Relaxed surfaces of Fe5Pt4 (C2/m)

Miller indices refer to the conventional cell with roughly a = 4.7 Å, b = 8.1 Å, c = 6.6 Å, beta = 90.5°. A slab's termination, or an adsorbate's site, needn't be the most stable one. Unless it was free, the lattice is the bulk crystal's, which may come from another functional.

A (001) slab (10 Fe and 8 Pt atoms, net moment 31.8 μB), relaxed in RPBE:
18
Lattice="4.7228 0 0 2.3361 4.1045 0 0 0 25.2573" pbc="T T F"
Pt 1.559 0.038 7.218
Fe 3.915 1.388 7.182
Pt 6.255 2.769 7.218
Fe 4.684 0.067 9.314
Fe 2.387 1.438 9.311
Fe 4.628 2.741 9.311
Pt 3.101 0.081 11.438
Pt 5.455 1.45 11.438
Fe 3.079 2.827 11.523
Fe 3.903 1.409 13.735
Pt 1.545 0.051 13.819
Pt 6.25 2.787 13.819
Fe 4.685 0.065 15.943
Fe 2.354 1.495 15.947
Fe 4.595 2.798 15.947
Pt 3.088 0.094 18.039
Pt 5.45 1.467 18.039
Fe 3.067 2.848 18.075

A (001) slab with O added as an adsorbate (30 Fe, 1 O and 24 Pt atoms, net moment 95.2 μB), relaxed in RPBE with the first 27 atoms held:
55
Lattice="7.0589 4.1045 0 -0.0505 8.209 0 0 0 25.2573" pbc="T T F"
Fe 1.529 5.493 5.932
Fe 6.252 5.493 5.932
Fe 3.865 9.597 5.932
Pt 1.532 2.769 5.968
Pt 3.895 4.142 5.968
Pt 3.868 6.873 5.968
Pt 1.508 8.247 5.968
Pt 6.231 8.247 5.968
Pt 6.205 10.978 5.968
Fe 2.387 1.438 8.061
Fe 4.628 2.741 8.061
Fe 2.297 4.171 8.064
Fe 7.02 4.171 8.064
Fe 0 5.543 8.061
Fe 4.723 5.543 8.061
Fe 2.241 6.846 8.061
Fe 6.964 6.846 8.061
Fe 4.634 8.276 8.064
Pt 0.732 1.45 10.188
Pt 0.714 4.185 10.188
Pt 5.437 4.185 10.188
Pt 3.068 5.554 10.188
Pt 3.05 8.29 10.188
Pt 5.404 9.659 10.188
Fe 3.079 2.827 10.273
Fe 0.692 6.931 10.273
Fe 5.415 6.931 10.273
Fe 1.501 5.541 12.426
Fe 6.224 5.54 12.437
Fe 3.844 9.632 12.438
Pt 1.519 2.793 12.573
Pt 3.88 4.166 12.572
Pt 3.855 6.905 12.586
Pt 1.489 8.267 12.585
Pt 6.21 8.273 12.586
Pt 6.195 11.004 12.584
Fe 2.225 4.297 14.633
Fe 2.415 1.473 14.683
Fe 4.582 2.732 14.681
Fe 6.947 4.296 14.656
Fe -0.005 5.569 14.706
Fe 4.714 5.617 14.694
Fe 2.219 6.861 14.707
Fe 6.906 6.891 14.697
Fe 4.584 8.359 14.726
Pt 1.492 2.861 16.723
Pt 3.837 4.223 16.722
Pt 6.158 11.078 16.749
Fe 1.474 5.591 16.846
Pt 1.445 8.338 16.75
Fe 6.236 5.524 16.856
Pt 3.808 6.893 16.902
Pt 6.242 8.313 16.902
Fe 3.762 9.779 16.97
O 4.488 8.522 18.099

A (001) slab (30 Fe and 24 Pt atoms, net moment 95 μB), relaxed in RPBE with the first 27 atoms held:
54
Lattice="7.0589 4.1045 0 -0.0505 8.209 0 0 0 25.2573" pbc="T T F"
Fe 1.529 5.493 5.932
Fe 6.252 5.493 5.932
Fe 3.865 9.597 5.932
Pt 1.532 2.769 5.968
Pt 3.895 4.142 5.968
Pt 3.868 6.873 5.968
Pt 1.508 8.247 5.968
Pt 6.231 8.247 5.968
Pt 6.205 10.978 5.968
Fe 2.387 1.438 8.061
Fe 4.628 2.741 8.061
Fe 2.297 4.171 8.064
Fe 7.02 4.171 8.064
Fe 0 5.543 8.061
Fe 4.723 5.543 8.061
Fe 2.241 6.846 8.061
Fe 6.964 6.846 8.061
Fe 4.634 8.276 8.064
Pt 0.732 1.45 10.188
Pt 0.714 4.185 10.188
Pt 5.437 4.185 10.188
Pt 3.068 5.554 10.188
Pt 3.05 8.29 10.188
Pt 5.404 9.659 10.188
Fe 3.079 2.827 10.273
Fe 0.692 6.931 10.273
Fe 5.415 6.931 10.273
Fe 1.506 5.532 12.434
Fe 6.229 5.532 12.435
Fe 3.842 9.637 12.436
Pt 1.523 2.794 12.582
Pt 3.877 4.164 12.582
Pt 3.859 6.899 12.583
Pt 1.491 8.268 12.583
Pt 6.213 8.268 12.583
Pt 6.194 11.003 12.583
Fe 2.397 1.484 14.695
Fe 4.583 2.755 14.695
Fe 2.234 4.28 14.677
Fe 6.956 4.282 14.676
Fe 0.012 5.589 14.693
Fe 4.733 5.584 14.693
Fe 2.196 6.858 14.693
Fe 6.923 6.857 14.693
Fe 4.572 8.381 14.678
Pt 1.497 2.836 16.777
Pt 3.854 4.206 16.777
Pt 3.833 6.94 16.774
Pt 1.469 8.311 16.775
Pt 6.191 8.311 16.774
Pt 6.168 11.044 16.775
Fe 1.485 5.569 16.88
Fe 6.208 5.568 16.879
Fe 3.82 9.675 16.885
